Relaxed point defects in Ba6ZrO8 (Fm-3m)

Each is one defect in a periodic cell, named by the atoms that it adds and removes. Nearby atoms may have rearranged, and its site needn't be the most stable one. Unless it was free, the lattice is the bulk crystal's, which may come from another functional.

One O vacancy (Ba24O31Zr4), relaxed in r2SCAN:
59
Lattice="0 10.7747 0 -10.7747 0 0 0 0 10.7747" pbc="T T T"
Zr -0.215 -0.001 0.005
O -10.721 2.1 0.007
Ba -8.103 2.799 0.005
Ba -2.702 2.754 -0.001
O -5.352 3.268 0.006
O -7.525 5.389 0.003
Zr -5.366 5.391 0.001
O -3.201 5.391 0.001
Ba -2.706 8.022 0
O -10.734 8.672 0.006
O -10.73 10.77 2.103
O -5.379 5.389 2.159
Ba -5.405 2.613 2.617
Ba -5.406 8.174 2.599
Ba -10.773 2.716 2.711
O -8.095 2.697 2.696
O -2.692 2.689 2.687
Ba -8.031 5.391 2.731
Ba -2.739 5.396 2.724
O -8.098 8.081 2.697
O -2.693 8.093 2.685
Ba 0 8.061 2.711
Ba -8.11 0.011 2.805
Ba -2.702 0.004 2.754
O -10.766 5.387 3.241
O -5.345 0.005 3.272
Zr -5.366 0.002 5.388
O -3.198 0.002 5.385
O -5.381 2.164 5.392
Ba -8.036 2.729 5.389
Ba -2.736 2.726 5.39
O -10.769 3.234 5.392
O -8.601 5.385 5.391
O -2.155 5.388 5.387
Zr 0.001 5.389 5.39
O -10.767 7.543 5.386
Ba -8.034 8.043 5.389
Ba -2.739 8.051 5.384
O -5.38 8.615 5.386
O -7.524 10.771 5.384
O -10.77 5.386 7.54
O -5.349 10.773 7.506
Ba -2.701 0.003 8.018
Ba -8.037 5.39 8.046
Ba -2.738 5.388 8.05
Ba -8.105 10.772 7.972
O -8.097 2.694 8.083
O -2.692 2.688 8.09
Ba -0.001 2.71 8.069
Ba -10.772 8.062 8.061
O -8.094 8.082 8.082
O -2.691 8.089 8.089
Ba -5.404 2.608 8.168
Ba -5.404 8.16 8.159
O -5.381 5.384 8.617
O -10.718 10.77 8.682
O -2.197 0.007 10.767
O -5.349 7.511 10.767
Ba -8.109 7.971 10.768

One interstitial O atom (Ba24O33Zr4), loosely relaxed in r2SCAN:
61
Lattice="0 10.7747 0 -10.7747 0 0 0 0 10.7747" pbc="T T T"
O -0.004 0.013 2.133
O -5.383 5.424 2.115
Ba -2.695 5.405 2.648
Ba -5.407 8.079 2.634
Ba -8.074 0.023 2.663
Ba -2.702 0.028 2.725
O -8.096 2.704 2.68
O -2.712 2.708 2.68
Ba -0.017 2.703 2.677
Ba -5.406 2.768 2.683
Ba -8.064 5.401 2.708
O -8.097 8.093 2.679
O -2.71 8.097 2.675
Ba -0.016 8.104 2.666
O -10.771 5.405 3.208
O -5.391 10.758 3.235
O -5.385 2.121 5.366
Ba -8.095 2.737 5.372
Ba -2.726 2.807 5.372
O -0.017 3.251 5.367
O -5.449 3.618 5.367
O -8.65 5.424 5.368
O -2.153 5.42 5.371
Zr -0.015 5.41 5.37
O -0.028 7.58 5.364
Ba -2.693 8.045 5.369
Ba -8.144 8.095 5.374
O -5.418 8.605 5.364
Zr -5.406 10.631 5.373
O -3.264 10.747 5.373
O -7.543 10.76 5.37
O -0.001 5.407 7.531
O -5.392 10.754 7.508
Ba -2.717 0.021 8.019
Ba -8.085 5.402 8.026
Ba -8.061 0.023 8.078
O -8.095 2.703 8.066
O -2.71 2.704 8.065
Ba -0.014 2.7 8.056
Ba -5.402 2.776 8.052
Ba -2.685 5.401 8.099
O -8.098 8.093 8.068
Ba -5.406 8.071 8.093
O -2.71 8.094 8.065
Ba -0.017 8.112 8.065
O -0.004 0.016 8.592
O -5.387 5.422 8.62
Zr -0.019 0.025 10.75
O -5.412 7.578 10.75
O -8.633 0.012 10.756
O -2.179 0.015 10.756
O -0.024 2.179 10.75
Ba -8.103 2.723 10.761
Ba -2.723 2.673 10.76
O -5.41 3.25 10.755
O -7.565 5.404 10.754
Zr -5.405 5.409 10.756
O -3.238 5.407 10.76
Ba -8.119 8.077 10.762
Ba -2.708 8.139 10.755
O -0.026 8.632 10.753

One interstitial Ba atom (Ba25O32Zr4, atomic moments summing to 0.9 μB), loosely relaxed in r2SCAN:
61
Lattice="0 10.7747 0 -10.7747 0 0 0 0 10.7747" pbc="T T T"
O -3.249 5.388 0.028
O -5.385 7.529 0.022
Ba -8.084 8.084 -0.001
Ba -2.69 8.08 0.001
O -10.77 0.002 2.151
O -5.423 5.353 2.257
Ba -5.378 2.628 2.624
Ba -8.144 5.396 2.618
Ba -8.078 0.009 2.686
Ba -10.769 2.695 2.687
O -8.067 2.71 2.705
O -2.667 2.676 2.67
Ba -2.692 5.394 2.692
O -8.097 8.105 2.674
Ba -5.379 8.08 2.685
O -2.671 8.105 2.662
Ba -0.006 8.084 2.683
Ba -2.685 10.771 2.683
O -0.028 5.386 3.25
O -5.388 10.747 3.251
O -5.408 2.266 5.348
O -8.542 5.364 5.345
O -3.25 0.021 5.389
Ba -8.139 2.627 5.395
Ba -2.681 2.683 5.384
O -0.02 3.255 5.378
Zr -10.768 5.391 5.382
Ba -5.386 5.393 5.386
O -2.257 5.412 5.42
O -10.752 7.529 5.387
Ba -8.085 8.084 5.387
Ba -2.627 8.139 5.372
O -5.362 8.547 5.411
O -7.524 10.752 5.377
Zr -5.386 10.77 5.383
O -5.384 0.026 7.518
O -10.743 5.39 7.518
Ba -8.083 0.014 8.08
Ba -2.693 0 8.079
Ba -10.766 2.687 8.079
O -8.1 2.678 8.105
Ba -5.39 2.688 8.073
O -2.674 2.673 8.099
Ba -8.076 5.389 8.069
Ba -2.621 5.382 8.141
O -8.105 8.105 8.1
Ba -5.395 8.139 8.135
O -2.709 8.069 8.062
Ba -0.004 8.078 8.08
O -5.349 5.416 8.551
O -0.001 10.771 8.611
O -5.387 3.254 10.743
O -7.524 5.387 10.74
Zr -10.773 0.003 10.769
O -8.613 -0.001 10.771
O -2.158 -0.001 10.768
O -10.773 2.162 10.768
Ba -8.078 2.691 10.768
Ba -2.688 2.688 10.772
Zr -5.385 5.39 10.76
O -10.772 8.616 10.77

One interstitial Ba atom (Ba25O32Zr4, charge -2, atomic moments summing to 0.9 μB), relaxed in r2SCAN:
61
Lattice="0 10.7747 0 -10.7747 0 0 0 0 10.7747" pbc="T T T"
O -3.239 5.386 0.008
O -5.387 7.536 0.004
O -10.77 0.003 2.147
O -5.383 5.393 2.173
Ba -2.696 -0.001 2.696
O -8.101 2.676 2.661
Ba -5.388 2.691 2.687
O -2.675 2.665 2.671
Ba -0.002 2.702 2.696
Ba -8.084 5.387 2.684
Ba -2.696 5.386 2.699
O -8.107 8.097 2.674
Ba -5.39 8.08 2.695
O -2.666 8.111 2.66
Ba -0.001 8.075 2.697
Ba -8.071 10.772 2.696
O -0.006 5.383 3.24
O -5.388 10.768 3.239
O -7.536 0.011 5.378
Zr -5.387 0.001 5.381
O -5.385 2.181 5.387
Ba -8.072 2.702 5.381
Ba -2.68 2.687 5.382
O -10.762 3.239 5.38
O -8.596 5.388 5.385
Ba -5.399 5.384 5.382
O -2.181 5.389 5.383
Zr -0.002 5.388 5.382
O -0.005 7.537 5.387
Ba -8.084 8.091 5.384
Ba -2.694 8.078 5.385
O -5.383 8.596 5.381
O -3.238 10.768 5.388
O -5.382 0.01 7.524
O -10.761 5.394 7.525
Ba -8.07 0 8.072
Ba -2.698 0.002 8.071
O -8.109 2.665 8.107
Ba -5.387 2.698 8.073
O -2.668 2.678 8.094
Ba -0.003 2.703 8.07
Ba -8.07 5.389 8.068
Ba -2.68 5.39 8.086
O -8.102 8.11 8.096
Ba -5.388 8.088 8.082
O -2.675 8.1 8.107
Ba -0.003 8.076 8.071
O -10.772 0.001 8.614
O -5.385 5.385 8.592
O -8.615 0 10.773
O -2.157 0.004 10.767
Zr 0.001 0.002 10.768
O -10.773 2.16 10.769
Ba -8.072 2.701 10.77
Ba -2.698 2.702 10.768
O -5.383 3.241 10.764
O -7.534 5.391 10.759
Zr -5.387 5.388 10.769
Ba -8.07 8.076 10.773
Ba -2.696 8.078 10.772
O -10.77 8.618 10.771

One interstitial Ba atom (Ba25O32Zr4, charge -4), loosely relaxed in r2SCAN:
61
Lattice="0 10.7747 0 -10.7747 0 0 0 0 10.7747" pbc="T T T"
O -0.021 10.753 2.129
O -5.403 5.371 2.158
O -2.693 2.641 2.645
O -8.127 2.65 2.638
O -8.136 8.083 2.645
O -2.687 8.09 2.641
Ba -5.411 2.695 2.691
Ba -0.023 2.684 2.682
Ba -8.078 5.366 2.691
Ba -2.73 5.363 2.688
Ba -5.415 8.043 2.687
Ba -0.019 8.05 2.683
Ba -8.088 10.755 2.681
Ba -2.723 10.759 2.682
O -0.019 5.371 3.217
O -5.403 10.755 3.218
O -5.409 2.17 5.366
Ba -8.085 2.686 5.363
Ba -2.733 2.694 5.364
O -0.02 3.22 5.366
O -8.607 5.363 5.366
Ba -5.402 5.378 5.365
O -2.205 5.37 5.361
Zr -0.026 5.37 5.365
O -0.018 7.522 5.358
Ba -8.078 8.038 5.364
Ba -2.727 8.045 5.362
O -5.403 8.572 5.361
O -7.558 10.752 5.363
Zr -5.409 10.752 5.366
O -3.256 10.755 5.36
O -0.022 5.363 7.512
O -5.409 10.75 7.513
Ba -5.41 2.684 8.042
Ba -0.024 2.684 8.04
Ba -8.085 5.368 8.04
Ba -2.738 5.368 8.036
Ba -5.411 8.034 8.036
Ba -0.018 8.046 8.041
Ba -8.087 10.755 8.039
Ba -2.724 10.763 8.042
O -8.133 2.645 8.09
O -2.684 2.653 8.086
O -8.125 8.094 8.087
O -2.69 8.089 8.091
O -5.411 5.36 8.568
O -0.018 10.753 8.591
O -0.016 2.137 10.746
O -7.553 5.368 10.75
Zr -5.404 5.371 10.747
O -5.409 7.521 10.75
O -2.184 10.748 10.748
O -8.641 10.757 10.747
Zr -0.027 10.752 10.748
Ba -8.083 2.69 10.757
Ba -2.723 2.679 10.755
O -5.405 3.222 10.752
O -3.253 5.365 10.752
Ba -2.731 8.042 10.753
Ba -8.092 8.051 10.755
O -0.025 8.593 10.75

One interstitial Ba atom (Ba25O32Zr4, charge -3, atomic moments summing to 0.4 μB), relaxed in r2SCAN:
61
Lattice="0 10.7747 0 -10.7747 0 0 0 0 10.7747" pbc="T T T"
O -5.385 3.243 0.006
O -7.532 5.39 0.001
O 0 8.62 0.001
O -2.155 10.774 0.002
O -0.009 10.77 2.141
O -5.39 5.385 2.169
O -8.088 2.684 2.648
Ba -8.082 0.004 2.697
Ba -2.702 0 2.704
Ba -10.765 2.697 2.702
Ba -5.381 2.692 2.696
O -2.678 2.658 2.676
Ba -8.083 5.39 2.694
Ba -2.693 5.388 2.7
Ba -10.772 8.077 2.698
O -8.115 8.094 2.68
Ba -5.386 8.083 2.695
O -2.657 8.117 2.65
O -5.386 0.007 3.24
O -10.767 5.391 3.239
O -7.53 0.009 5.384
Zr -5.385 0.003 5.382
O -5.387 2.177 5.382
Ba -8.087 2.692 5.384
Ba -2.682 2.678 5.381
O -10.769 3.244 5.391
Zr -10.77 5.389 5.381
O -8.596 5.391 5.381
Ba -5.374 5.393 5.379
O -2.171 5.384 5.389
O -0.006 7.534 5.376
Ba -8.095 8.098 5.385
Ba -2.692 8.08 5.377
O -5.388 8.602 5.387
O -3.24 10.766 5.384
O -0.007 5.385 7.524
O -5.385 10.768 7.524
Ba -8.07 0.004 8.065
Ba -2.692 0.002 8.073
Ba -10.77 2.699 8.07
O -8.112 2.661 8.114
Ba -5.382 2.69 8.077
O -2.654 2.685 8.086
Ba -8.085 5.393 8.075
Ba -2.693 5.387 8.077
O -8.093 8.122 8.09
Ba -5.391 8.083 8.074
O -2.682 8.094 8.115
Ba -0.002 8.077 8.067
O -10.764 0.006 8.621
O -5.385 5.389 8.595
Zr -10.773 0.002 10.768
O -8.617 0.003 10.765
O -10.772 2.158 10.766
Ba -8.074 2.701 10.773
Ba -2.699 2.699 10.765
Zr -5.386 5.389 10.768
O -3.239 5.387 10.769
O -5.387 7.536 10.763
Ba -8.074 8.075 10.771
Ba -2.698 8.076 10.765

One interstitial Ba atom (Ba25O32Zr4, charge -1, atomic moments summing to 1.3 μB), relaxed in r2SCAN:
61
Lattice="0 10.7747 0 -10.7747 0 0 0 0 10.7747" pbc="T T T"
Ba -2.695 8.081 -0.001
O -10.773 0.003 2.151
O -5.385 5.391 2.201
O -8.1 2.673 2.67
Ba -5.387 2.688 2.679
O -2.674 2.673 2.672
Ba 0 2.699 2.691
Ba -8.089 5.385 2.678
Ba -2.68 5.385 2.677
Ba -10.773 8.081 2.691
O -8.099 8.099 2.671
Ba -5.387 8.097 2.676
O -2.674 8.099 2.671
Ba -8.077 10.771 2.691
Ba -2.694 10.772 2.692
O -5.386 0.003 3.241
O 0 5.389 3.241
O -7.533 0.003 5.382
O -3.238 0.004 5.384
O -5.388 2.204 5.383
Ba -8.092 2.683 5.382
Ba -2.681 2.687 5.385
O -10.774 3.24 5.383
Zr -10.771 5.387 5.382
O -8.574 5.388 5.383
Ba -5.386 5.382 5.386
O -2.203 5.392 5.382
O -10.773 7.535 5.382
Ba -8.092 8.097 5.384
Ba -2.678 8.098 5.386
O -5.384 8.575 5.382
Zr -5.385 10.772 5.382
O -5.386 0.004 7.526
O -10.772 5.389 7.526
Ba -10.773 2.7 8.073
O -8.098 2.674 8.097
Ba -5.385 2.684 8.087
O -2.673 2.674 8.097
Ba -8.093 5.387 8.088
Ba -2.681 5.387 8.085
Ba -10.771 8.081 8.075
O -8.098 8.1 8.097
Ba -5.385 8.095 8.086
O -2.672 8.1 8.099
Ba -8.076 10.773 8.074
Ba -2.696 10.773 8.075
O -10.773 0.002 8.612
O -5.386 5.388 8.576
Zr -10.773 0.001 10.769
O -8.613 0.003 10.771
O -2.158 0.003 10.768
O -10.773 2.161 10.768
Ba -8.077 2.699 10.77
Ba -2.695 2.699 10.773
O -5.386 3.241 10.77
O -7.532 5.389 10.768
Zr -5.385 5.386 10.768
O -3.239 5.389 10.772
O -5.386 7.534 10.77
Ba -8.077 8.081 10.772
O -10.773 8.616 10.77

One Zr vacancy (Ba24O32Zr3, charge -2), loosely relaxed in r2SCAN:
59
Lattice="0 10.7747 0 -10.7747 0 0 0 0 10.7747" pbc="T T T"
O -8.815 0.126 0.002
Ba -7.921 2.698 0.001
Ba -2.938 2.654 0
O -5.421 3.228 0.008
Zr -5.421 5.468 0.001
O -5.434 7.54 0
O -0.049 7.745 0.002
Ba -8.197 8.168 0.001
Ba -2.655 8.181 0.001
O -5.435 5.429 2.16
Ba -2.692 0.036 2.639
Ba -2.666 5.465 2.643
Ba -5.429 8.209 2.626
Ba -0.044 8.208 2.606
Ba -8.165 0.048 2.667
Ba -5.424 2.729 2.741
O -8.139 2.776 2.667
O -2.699 2.771 2.664
Ba -8.185 5.471 2.655
O -8.104 8.127 2.708
O -2.763 8.113 2.717
Ba -0.034 2.615 2.909
O -0.067 0.039 2.986
O -5.44 0.095 3.268
O -0.038 5.353 3.262
Zr -5.431 0.028 5.388
O -7.572 0.105 5.385
O -3.316 0.096 5.386
O -5.427 2.307 5.393
Ba -2.777 2.715 5.388
Ba -8.062 2.752 5.389
O -0.031 3.215 5.394
O -8.641 5.44 5.388
O -2.198 5.426 5.384
Zr -0.043 5.463 5.389
O -0.038 7.533 5.386
Ba -8.206 8.217 5.388
Ba -2.639 8.237 5.388
O -5.436 8.684 5.389
O -5.441 0.093 7.508
O -0.039 5.359 7.516
O -0.065 0.041 7.788
Ba -0.035 2.624 7.878
Ba -5.426 2.715 8.047
Ba -8.179 0.047 8.106
Ba -2.681 0.035 8.133
O -8.141 2.776 8.11
O -2.701 2.771 8.11
Ba -8.171 5.47 8.117
Ba -2.683 5.464 8.123
O -8.105 8.126 8.068
O -2.764 8.112 8.06
Ba -5.43 8.222 8.153
Ba -0.046 8.198 8.171
O -5.434 5.428 8.618
O -7.306 0.047 10.768
O -2.945 0.06 10.771
O -7.578 5.374 10.773
O -3.298 5.377 10.773

One Zr vacancy (Ba24O32Zr3, atomic moments summing to 1.7 μB), loosely relaxed in r2SCAN:
59
Lattice="0 10.7747 0 -10.7747 0 0 0 0 10.7747" pbc="T T T"
Ba -7.926 2.743 0.002
O -5.434 3.245 0.005
Zr -5.428 5.464 0
O -5.424 7.547 0.001
O -0.054 7.729 0.008
Ba -2.713 8.197 0.005
O -5.429 5.432 2.152
O -8.158 2.767 2.649
O -2.684 2.768 2.643
Ba -2.752 0.049 2.681
Ba -8.117 0.051 2.742
Ba -5.427 2.743 2.726
Ba -8.151 5.467 2.672
Ba -2.694 5.467 2.663
O -8.114 8.144 2.688
O -2.736 8.135 2.697
Ba -5.419 8.184 2.651
Ba -0.039 8.166 2.677
Ba -0.038 2.678 2.929
O -0.043 0.03 3.032
O -0.031 5.363 3.248
O -5.424 0.086 3.257
Zr -5.415 0.035 5.388
O -7.562 0.088 5.38
O -3.29 0.091 5.389
O -5.42 2.29 5.39
Ba -2.772 2.738 5.384
Ba -8.055 2.776 5.381
O -0.025 3.227 5.402
O -8.639 5.441 5.387
O -2.189 5.437 5.381
Zr -0.041 5.459 5.387
O -0.026 7.54 5.387
Ba -8.14 8.155 5.385
Ba -2.68 8.208 5.38
O -5.423 8.682 5.39
O -5.422 0.084 7.505
O -0.035 5.377 7.516
O -0.025 0.02 7.871
Ba -0.036 2.729 7.871
Ba -8.095 0.048 8.022
Ba -2.759 0.048 8.098
Ba -5.426 2.727 8.051
O -8.157 2.767 8.118
O -2.683 2.767 8.122
Ba -8.123 5.467 8.092
Ba -2.729 5.465 8.091
O -8.115 8.141 8.08
O -2.733 8.132 8.074
Ba -0.037 8.089 8.109
Ba -5.417 8.198 8.133
O -5.43 5.429 8.622
O -7.455 0.037 10.748
O -2.993 0.047 10.764
O -8.911 0.11 10.77
Ba -2.972 2.666 10.773
O -7.577 5.391 10.77
O -3.28 5.381 10.769
Ba -8.138 8.109 10.773

One Zr vacancy (Ba24O32Zr3, charge +2), loosely relaxed in r2SCAN:
59
Lattice="0 10.7747 0 -10.7747 0 0 0 0 10.7747" pbc="T T T"
O -8.868 0.108 0.016
O -5.425 3.257 0
O -0.058 7.751 0.001
Ba -8.164 8.104 0
O -5.428 5.431 2.147
O -2.688 2.765 2.643
Ba -2.682 5.463 2.646
Ba -5.428 8.179 2.642
Ba -0.037 8.19 2.622
Ba -2.71 0.049 2.653
Ba -5.424 2.74 2.719
O -8.157 2.763 2.655
Ba -8.157 5.465 2.672
O -8.118 8.144 2.689
O -2.745 8.133 2.695
Ba -8.157 0.051 2.758
Ba -0.032 2.656 2.922
O -0.06 0.033 3.009
O -5.417 0.078 3.259
O -0.035 5.371 3.252
Zr -5.436 0.033 5.387
O -7.556 0.09 5.39
O -3.304 0.083 5.385
O -5.424 2.255 5.385
Ba -2.775 2.744 5.382
Ba -8.052 2.785 5.392
O -0.027 3.25 5.395
O -8.65 5.439 5.385
O -2.185 5.437 5.379
Zr -0.043 5.45 5.389
O -0.03 7.543 5.38
Ba -8.163 8.155 5.387
Ba -2.666 8.199 5.381
O -5.431 8.685 5.384
O -5.42 0.076 7.503
O -0.038 5.386 7.516
O -0.047 0.04 7.923
Ba -0.029 2.672 7.866
Ba -8.153 0.052 8.046
Ba -5.426 2.735 8.049
Ba -2.707 0.046 8.118
O -8.151 2.766 8.113
O -2.695 2.765 8.111
Ba -8.147 5.461 8.098
Ba -2.7 5.465 8.112
O -8.12 8.138 8.076
O -2.745 8.137 8.067
Ba -5.427 8.182 8.127
Ba -0.039 8.162 8.15
O -5.431 5.427 8.62
O -7.422 0.032 10.771
O -2.972 0.054 10.773
Ba -7.925 2.737 10.773
Ba -2.951 2.679 10.768
O -7.567 5.398 10.771
O -3.287 5.383 10.77
Zr -5.431 5.451 10.773
O -5.41 7.547 10.769
Ba -2.691 8.179 10.768

One Zr vacancy (Ba24O32Zr3, charge -1, atomic moments summing to 0.9 μB), loosely relaxed in r2SCAN:
59
Lattice="0 10.7747 0 -10.7747 0 0 0 0 10.7747" pbc="T T T"
O -8.872 0.125 0.017
Ba -7.918 2.728 0.003
O -5.427 3.234 0.006
O -7.578 5.385 -0.001
Zr -5.421 5.468 0.001
O -5.429 7.543 0
O -0.037 7.721 0.004
Ba -8.15 8.154 0.001
O -5.433 5.426 2.159
Ba -2.716 0.041 2.62
Ba -0.035 8.169 2.59
Ba -8.128 0.05 2.736
Ba -5.417 2.727 2.723
O -8.143 2.772 2.659
O -2.681 2.767 2.654
Ba -8.159 5.476 2.656
Ba -2.691 5.463 2.671
O -8.1 8.141 2.699
O -2.739 8.122 2.709
Ba -5.415 8.19 2.656
Ba -0.028 2.66 2.925
O -0.047 0.021 2.969
O -5.424 0.084 3.264
O -0.033 5.358 3.258
Zr -5.417 0.034 5.389
O -7.565 0.106 5.386
O -3.296 0.094 5.39
O -5.407 2.299 5.391
Ba -2.763 2.71 5.385
Ba -8.036 2.792 5.388
O -0.01 3.223 5.388
O -8.63 5.449 5.388
O -2.183 5.434 5.382
Zr -0.037 5.467 5.388
O -0.023 7.542 5.386
Ba -8.183 8.177 5.389
Ba -2.623 8.252 5.387
O -5.422 8.686 5.389
O -5.43 0.081 7.507
O -0.038 5.361 7.516
O -0.05 0.016 7.85
Ba -0.033 2.667 7.849
Ba -8.144 0.049 8.045
Ba -5.419 2.713 8.061
O -8.148 2.771 8.117
O -2.685 2.768 8.115
Ba -8.153 5.476 8.118
Ba -2.707 5.462 8.091
O -8.103 8.14 8.076
O -2.741 8.12 8.065
Ba -5.417 8.198 8.124
Ba -2.71 0.038 8.151
Ba -0.037 8.148 8.185
O -5.435 5.423 8.617
O -7.397 0.061 10.756
O -2.96 0.054 10.773
Ba -2.95 2.682 10.773
O -3.297 5.381 10.772
Ba -2.699 8.151 10.773

One Zr vacancy (Ba24O32Zr3, charge +1, atomic moments summing to 2.4 μB), loosely relaxed in r2SCAN:
59
Lattice="0 10.7747 0 -10.7747 0 0 0 0 10.7747" pbc="T T T"
O -8.992 0.098 0.007
O -5.438 3.243 0.005
Zr -5.427 5.456 0
O -0.04 7.673 0.015
O -5.425 5.433 2.147
O -2.679 2.762 2.647
Ba -2.733 0.044 2.662
O -8.146 2.761 2.651
Ba -5.42 2.764 2.739
Ba -8.134 5.462 2.679
Ba -2.7 5.458 2.67
O -8.111 8.149 2.685
Ba -5.418 8.149 2.695
O -2.719 8.138 2.688
Ba -8.092 0.051 2.757
Ba -0.033 8.135 2.761
Ba -0.028 2.722 2.928
O -0.036 0.038 2.989
O -5.416 0.076 3.256
O -0.028 5.389 3.258
Zr -5.424 0.04 5.392
O -7.553 0.083 5.381
O -3.278 0.08 5.384
O -5.418 2.262 5.396
Ba -2.781 2.747 5.382
Ba -8.043 2.786 5.386
O -0.024 3.237 5.411
O -8.645 5.444 5.382
O -2.184 5.436 5.378
Zr -0.04 5.456 5.39
O -0.03 7.555 5.395
Ba -8.119 8.149 5.387
Ba -2.716 8.18 5.383
O -5.424 8.676 5.391
O -5.424 0.072 7.509
O -0.033 5.399 7.526
O -0.027 0.032 7.895
Ba -0.036 2.765 7.885
Ba -8.094 0.051 8.019
Ba -5.427 2.742 8.047
Ba -0.039 8.083 8.042
Ba -2.782 0.045 8.094
O -8.147 2.764 8.113
O -2.687 2.759 8.112
Ba -8.105 5.462 8.078
Ba -2.746 5.455 8.078
O -8.119 8.147 8.084
O -2.723 8.139 8.076
Ba -5.426 8.163 8.088
O -5.429 5.43 8.615
O -7.556 0.051 10.741
O -2.902 0.049 10.771
Ba -2.956 2.733 10.77
Ba -7.94 2.771 10.773
O -7.578 5.405 10.765
O -3.291 5.399 10.763
O -5.43 7.554 10.772
Ba -8.066 8.114 10.773
Ba -2.808 8.129 10.771
